Relaxed structures from a DFT study of a Si dangling bond (backed by three O) near the interface of SiO2 on Si(001) (model 2)

They can include metastable forms and reference structures, such as a clean host or a free molecule. Learned potentials proposed many of the starting structures, and made any amorphous part.

A periodic cell (H11O168Si334, charge +1), relaxed in HSE06:
513
Lattice="12.1738 12.1738 0 -12.1738 12.1738 0 0.0833 -0.0539 29.9199" pbc="T T T"
H -0.076 8.159 0.072
H -0.078 20.327 0.067
Si -3.127 6.945 0.235
Si -3.128 19.122 0.244
Si -5.152 10.746 0.54
Si 7.023 10.748 0.534
Si 4.104 5.256 0.688
O -4.34 7.925 0.696
O 7.833 7.929 0.698
Si 4.1 17.431 0.689
Si -11.244 12.575 0.834
Si 0.93 12.576 0.834
O -3.576 5.571 0.958
O -3.581 17.749 0.964
Si -2.122 3.009 1.115
O 3.891 6.804 1.092
Si -1.029 7.747 1.115
Si -2.123 15.183 1.105
O 3.886 18.978 1.094
Si -1.028 19.922 1.116
Si 0.013 4.098 1.238
O -10.13 11.427 1.172
O 2.042 11.427 1.173
H -8.646 13.401 1.169
H 3.526 13.401 1.169
Si -7.259 13.932 1.246
Si 4.912 13.931 1.245
Si 0.011 16.273 1.228
Si -1.267 11.635 1.279
Si 10.909 11.637 1.281
O 2.983 9.098 1.911
O 2.987 21.274 1.914
Si -4.866 8.848 1.959
Si 7.306 8.854 1.96
Si -6.02 12.223 2.223
Si 6.153 12.221 2.221
Si 1.129 2.334 2.305
Si -3.44 4.589 2.259
Si 1.127 14.511 2.301
Si -3.439 16.76 2.259
Si 3.543 7.654 2.438
Si -7.434 15.934 2.384
Si 4.739 15.933 2.384
Si 3.543 19.828 2.441
Si -0.129 6.066 2.486
Si -1.182 9.649 2.486
Si -9.66 10.564 2.475
Si 2.513 10.562 2.475
Si -2.251 13.322 2.495
Si 9.924 13.32 2.501
Si -0.127 18.238 2.482
Si -1.18 21.824 2.486
Si -6.584 8.006 3.529
Si 5.589 8.007 3.527
Si -3.145 9.188 3.636
Si 9.03 9.191 3.634
Si -7.814 11.496 3.624
Si 4.36 11.492 3.623
Si -4.241 12.83 3.647
Si 7.933 12.828 3.648
Si -5.436 16.442 3.553
Si 6.737 16.442 3.552
Si 2.957 3 3.685
Si 1.793 6.672 3.716
Si 2.955 15.175 3.684
Si 1.792 18.847 3.717
Si -1.902 5.455 3.843
Si 0.635 10.216 3.844
Si -1.9 17.628 3.841
Si 0.636 22.393 3.844
Si -0.524 1.81 3.886
Si -0.525 13.986 3.882
Si -6.038 6.123 4.909
Si 6.133 6.125 4.906
Si -7.232 9.718 5.031
Si 4.941 9.715 5.033
Si -3.681 10.992 5.03
Si 8.495 10.992 5.033
Si -8.493 13.336 4.981
Si 3.681 13.334 4.976
Si -4.865 14.645 5.001
Si 7.311 14.645 4.999
Si 2.392 4.831 5.056
Si -2.536 7.349 5.058
Si 0.049 12.103 5.135
Si 2.392 17.006 5.056
Si -2.535 19.525 5.053
Si 0.049 24.277 5.139
Si -1.199 3.65 5.17
Si 1.224 8.422 5.181
Si -1.199 15.825 5.17
Si 1.222 20.6 5.18
Si 4.294 5.471 6.31
Si 4.294 17.648 6.309
Si -4.312 6.694 6.419
Si -0.671 7.877 6.442
Si -9.068 9.093 6.409
Si 3.107 9.085 6.412
Si -5.466 10.356 6.416
Si 6.709 10.352 6.417
Si -1.835 11.533 6.41
Si 10.34 11.534 6.415
Si -10.276 12.733 6.421
Si 1.898 12.73 6.417
Si -6.685 13.997 6.357
Si 5.49 13.995 6.352
Si -3.06 15.2 6.432
Si 9.116 15.197 6.433
Si -4.314 18.872 6.412
Si -0.673 20.059 6.441
Si 0.622 4.262 6.493
Si 0.622 16.44 6.493
Si 3.687 7.259 7.749
Si -6.078 12.181 7.745
Si 6.102 12.18 7.741
Si -7.289 15.827 7.718
Si 4.889 15.826 7.711
Si 3.685 19.442 7.742
Si 1.256 2.391 7.775
Si -3.661 4.86 7.774
Si -0.023 6.078 7.824
Si -4.891 8.523 7.773
Si 7.286 8.521 7.776
Si -1.231 9.721 7.783
Si -9.69 10.917 7.779
Si 2.488 10.913 7.774
Si -2.434 13.36 7.764
Si 9.745 13.361 7.771
Si 1.257 14.564 7.767
Si -3.67 17.041 7.766
Si -0.028 18.261 7.82
Si -1.232 21.898 7.792
Si -0.579 1.768 9.124
Si 3.073 3.029 9.118
Si 1.843 6.698 9.125
Si -6.707 7.908 9.132
Si 5.474 7.897 9.134
Si -3.059 9.106 9.125
Si 9.113 9.112 9.134
Si 0.628 10.321 9.111
Si -7.881 11.566 9.123
Si 4.3 11.56 9.116
Si -4.251 12.749 9.113
Si 7.927 12.747 9.114
Si -0.583 13.942 9.111
Si 3.076 15.203 9.105
Si -5.482 16.414 9.124
Si 6.693 16.408 9.121
Si 1.84 18.893 9.115
Si 0.626 22.505 9.122
Si -1.837 5.439 9.165
Si -1.851 17.63 9.153
Si -1.223 15.764 10.449
Si 2.452 17.047 10.432
Si -1.203 3.58 10.482
Si 2.454 4.859 10.465
Si -6.071 6.083 10.464
Si 6.107 6.08 10.483
Si -2.436 7.299 10.483
Si 1.238 8.522 10.499
Si -7.305 9.749 10.485
Si 4.888 9.742 10.478
Si -3.643 10.933 10.484
Si 8.535 10.941 10.497
Si 0.028 12.124 10.499
Si -8.507 13.37 10.494
Si 3.681 13.37 10.478
Si -4.887 14.555 10.463
Si 7.297 14.552 10.464
Si -2.442 19.48 10.494
Si 1.232 20.708 10.509
Si 0.027 24.304 10.521
Si 0.636 4.221 11.816
Si 4.286 5.457 11.828
Si -4.256 6.704 11.832
Si -0.614 7.914 11.841
Si 3.068 9.162 11.845
Si -5.477 10.355 11.829
Si 6.702 10.357 11.839
Si -3.052 15.125 11.796
Si 9.128 15.118 11.808
Si 0.612 16.429 11.754
Si 4.277 17.641 11.8
Si -9.123 9.183 11.87
Si -1.802 11.486 11.855
Si 10.37 11.502 11.88
Si -10.306 12.733 11.886
Si 1.873 12.728 11.85
Si -6.693 13.958 11.865
Si 5.492 13.951 11.86
Si -4.257 18.888 11.856
Si -0.624 20.111 11.852
Si -3.663 4.805 13.078
Si -0.035 6.051 13.128
Si 3.704 7.317 13.134
Si 1.272 14.623 13.085
Si -3.659 16.977 13.087
Si -0.044 18.234 13.109
Si 3.685 19.49 13.122
Si 1.296 2.417 13.191
Si -4.829 8.571 13.182
Si 7.36 8.59 13.213
Si -6.148 12.114 13.246
Si -2.454 13.299 13.183
Si 9.721 13.31 13.221
Si -7.264 15.807 13.202
Si 4.908 15.82 13.159
Si -1.18 9.701 13.297
Si 2.466 10.925 13.305
Si 6.039 12.114 13.258
Si -1.189 21.892 13.324
Si -9.74 10.94 13.356
Si -1.892 5.403 14.45
Si 1.825 6.702 14.37
Si -0.549 13.978 14.377
Si -1.889 17.591 14.449
Si 1.801 18.897 14.361
Si -0.563 1.804 14.464
Si -6.651 7.917 14.48
Si 5.531 7.943 14.503
Si 3.086 15.196 14.474
Si -5.416 16.42 14.532
Si 6.749 16.423 14.507
Si -3.043 9.121 14.647
Si -4.309 12.678 14.562
Si 7.869 12.685 14.593
Si -9.034 15.165 14.592
Si 9.136 9.163 14.7
Si 0.65 10.301 14.698
Si 4.273 11.479 14.742
Si -7.89 11.475 14.756
Si 0.602 22.518 14.769
Si 2.549 4.963 15.721
Si -1.159 15.763 15.741
Si 2.55 17.138 15.663
Si -1.188 3.61 15.8
Si -5.813 6.177 15.796
Si -2.771 7.089 15.833
Si 7.387 14.609 15.842
Si -5.796 18.363 15.801
Si 1.19 8.322 15.947
Si 0.068 12.302 15.867
Si 3.664 13.443 15.941
Si -4.702 14.6 15.851
Si -2.762 19.279 15.85
Si -0.016 0.149 16.016
Si 1.151 20.504 15.952
Si -7.34 9.515 16.072
Si 4.873 9.545 16.111
Si -3.694 10.945 16.068
Si -8.418 13.378 16.087
Si 8.481 10.984 16.152
O -4.304 6.651 16.412
O -4.287 18.811 16.421
Si 0.627 16.654 16.93
Si 0.596 4.537 17.004
Si 4.268 5.984 17.023
Si -1.976 12.363 16.997
Si 4.225 18.174 17.003
Si -0.698 7.335 17.088
Si -0.69 19.448 17.113
Si 10.095 12.456 17.229
Si 5.547 14.159 17.186
Si -2.736 14.738 17.159
Si 9.336 14.78 17.168
Si 3.234 8.182 17.28
Si 1.779 13.092 17.31
Si -6.441 14.129 17.302
Si 3.193 20.347 17.259
Si -10.389 13.103 17.37
Si -5.445 9.888 17.485
O -0.07 5.919 17.636
Si 6.741 9.967 17.553
O -0.057 18.012 17.569
O 5.26 15.483 18.085
H 2.092 11.94 18.19
O 6.012 13.011 18.223
O -6.772 15.4 18.243
H -10.113 11.982 18.296
O -0.916 8.28 18.39
Si 1.472 3.032 18.538
O -5.68 13.008 18.5
Si 1.413 15.168 18.511
O -0.841 20.228 18.52
O -3.088 3.375 18.619
O -3.028 15.461 18.648
Si 4.329 4.369 18.722
Si 4.221 16.56 18.697
O 2.998 8.48 18.88
O 2.99 20.655 18.864
O 2.939 3.588 19.012
Si -6.259 11.427 19.05
Si 5.966 11.616 19.02
O 2.838 15.775 19.048
O 9.907 10.147 19.125
Si -1.791 11.689 19.156
Si -4.9 8.36 19.335
O -3.346 7.84 19.386
Si 7.293 8.407 19.352
O -2.413 10.217 19.357
Si 10.44 11.65 19.384
O -3.336 20.017 19.424
O -5.93 7.107 19.492
O 6.254 7.147 19.494
Si -1.963 8.683 19.532
O -7.784 11.52 19.522
Si -1.926 20.811 19.538
O 4.454 11.413 19.582
O -2.974 12.648 19.767
O 0.388 15.079 19.772
O 0.547 2.94 19.862
O -0.37 11.84 19.916
Si -4.523 12.974 19.887
O -0.174 23.874 19.86
O 4.891 4.961 20.113
O 4.819 17.122 20.088
Si 8.881 15.387 20.221
O 6.97 11.719 20.289
Si -3.295 15.456 20.258
O -5.315 11.671 20.393
Si 2.934 8.32 20.491
H -5.122 9.213 20.526
O 7.876 14.159 20.493
O -4.556 14.419 20.513
Si 2.933 20.508 20.476
H 7.087 9.225 20.568
O 9.571 12.206 20.63
Si 5.394 6.396 20.661
O 2.193 12.17 20.701
Si 5.358 18.532 20.651
O -9.93 12.249 20.787
O -1.861 2.896 20.887
O 1.448 7.87 20.934
O -1.181 8.596 20.92
Si -8.607 11.336 20.935
Si 3.556 11.297 20.919
O -3.939 4.498 20.97
O 4.085 7.291 21.006
Si 8.063 12.647 21.025
O -1.944 14.98 20.99
O -3.852 16.778 21.004
O 4.076 19.472 20.994
O 1.446 20.113 20.957
O -1.191 20.857 20.965
O -8.921 9.778 21.111
Si -0.298 2.76 21.217
O 3.198 9.751 21.169
Si -11.499 12.117 21.181
Si 0.639 12.132 21.165
Si -0.342 14.927 21.201
Si 0.028 7.873 21.709
Si 0.021 20.11 21.731
O 0.086 1.305 21.797
O -0.456 6.343 21.815
O 0.144 13.518 21.821
O -0.465 18.579 21.821
O -5.877 5.984 21.92
O -5.833 18.225 21.934
O 0.565 10.967 22.246
O -7.69 11.773 22.17
O 4.416 11.792 22.18
O 0.068 3.831 22.345
O 0.047 16.061 22.253
Si -4.795 17.037 22.329
Si 7.337 16.96 22.303
O 0.627 23.147 22.287
H 7.901 12.539 22.475
O 6.588 15.591 22.754
O -5.553 15.667 22.761
Si -0.183 5.279 22.984
Si -0.178 17.482 22.956
O 0.099 8.623 23.15
O 0.108 20.82 23.19
Si 0.02 10.195 23.54
O -3.928 5.233 23.569
O -3.898 17.459 23.608
Si 0.041 22.395 23.574
O 1.142 5.772 23.735
Si -7.573 12.209 23.723
Si 4.565 12.191 23.733
O 4.973 13.744 23.74
O -7.161 13.762 23.684
O 1.162 17.93 23.708
O -1.487 10.73 23.791
O 10.709 10.762 23.81
O -1.377 5.326 24.05
Si -6.044 14.847 24.072
Si 6.104 14.82 24.096
O -1.347 17.503 24.052
O 3.137 11.934 24.441
O -9.01 11.955 24.421
O -6.457 11.382 24.527
O 5.696 11.351 24.507
Si -2.771 4.809 24.629
Si -2.738 16.998 24.649
O -2.647 3.197 24.75
O 0.964 10.496 24.821
O -3.977 10.656 24.782
O 8.194 10.654 24.765
O 7.319 14.043 24.847
O -4.828 14.054 24.803
O -2.625 15.384 24.755
O 0.984 22.698 24.854
O 3.227 5.236 25.035
O 5.609 6.345 24.963
O -5.848 8.879 24.952
O 6.335 8.866 24.951
Si -2.458 11.107 25.03
Si 9.71 11.11 25.034
O 3.229 17.415 25.033
O 5.611 18.527 24.965
O -6.714 15.91 25.071
O 5.46 15.92 25.072
Si 1.643 5.409 25.212
O -2.51 12.727 25.203
O 9.647 12.726 25.229
Si 1.643 17.575 25.195
Si -5.467 10.402 25.324
Si 6.705 10.394 25.31
Si -3.334 14.105 25.439
Si 4.736 5.097 25.505
Si -9.777 11.016 25.485
Si 2.366 10.982 25.483
Si 8.822 14.103 25.457
Si 4.737 17.279 25.506
O 0.968 3.988 25.64
O 0.978 16.15 25.625
Si -6.137 7.608 25.888
Si 6.04 7.599 25.887
O -8.856 9.748 25.878
O 3.285 9.714 25.879
O -3.012 5.483 26.081
O -2.973 17.658 26.107
O 1.258 6.63 26.204
O -1.871 10.204 26.232
O 10.286 10.199 26.235
O 1.244 18.797 26.184
O -9.27 14.639 26.563
O 2.902 14.612 26.569
Si 1.374 2.92 26.793
O 7.356 7.245 26.752
O -4.823 7.26 26.757
Si 1.377 15.086 26.787
O 0.441 1.573 26.852
O -7.346 7.917 26.909
O 4.833 7.914 26.91
O -5.561 10.58 26.948
O 6.614 10.585 26.934
O 2.106 11.749 26.873
O -10.032 11.787 26.875
O 0.438 13.743 26.853
O -3.408 14.385 27.025
O 8.769 14.402 27.039
O 4.736 5.154 27.119
O 4.728 17.331 27.12
H -8.561 14.805 27.189
H 3.618 14.81 27.178
Si -3.922 6.036 27.298
Si -8.46 9.012 27.273
Si 3.712 9.002 27.277
Si -3.912 18.206 27.306
O -0.167 8.517 27.505
O -0.177 20.682 27.492
Si 1.076 7.44 27.595
Si -1.061 9.885 27.582
Si 1.07 19.611 27.574
Si -1.058 22.058 27.574
Si -11.278 12.411 27.683
Si 0.884 12.408 27.688
O -4.877 16.984 27.777
O 7.288 16.992 27.778
O -0.167 23.383 27.845
O 2.413 8.3 27.927
O -0.189 11.219 27.872
O 2.402 20.484 27.896
O -6.76 15.091 28.101
O 5.413 15.093 28.103
O 1.161 3.7 28.174
O 1.165 15.879 28.161
Si -6.411 16.679 28.165
Si 5.756 16.683 28.166
O -7.769 10.045 28.324
O 4.407 10.05 28.31
Si 5.811 10.877 28.34
O -6.711 12.469 28.292
O 5.468 12.472 28.286
Si -6.366 10.874 28.352
O -3.048 6.591 28.547
O -2.89 12.331 28.524
O 9.289 12.338 28.527
Si -3.31 13.892 28.545
Si 8.865 13.898 28.555
O -3.048 18.769 28.557
O 0.906 6.288 28.739
O 0.913 18.464 28.724
O -2.184 9.792 28.767
O -2.17 21.973 28.77
Si -6.33 13.846 29.058
Si 5.844 13.847 29.057
O -10.907 12.898 29.184
O 1.27 12.9 29.184
Si 1.3 4.804 29.32
O -4.736 13.979 29.29
O 7.437 13.98 29.297
Si 1.3 16.981 29.309
O -2.326 2.658 29.43
O -2.327 14.828 29.418
Si -2.787 11.094 29.601
Si 9.392 11.098 29.601
O -6.7 17.298 29.617
O 5.469 17.301 29.619
O 2.859 4.753 29.8
O 2.857 16.927 29.799
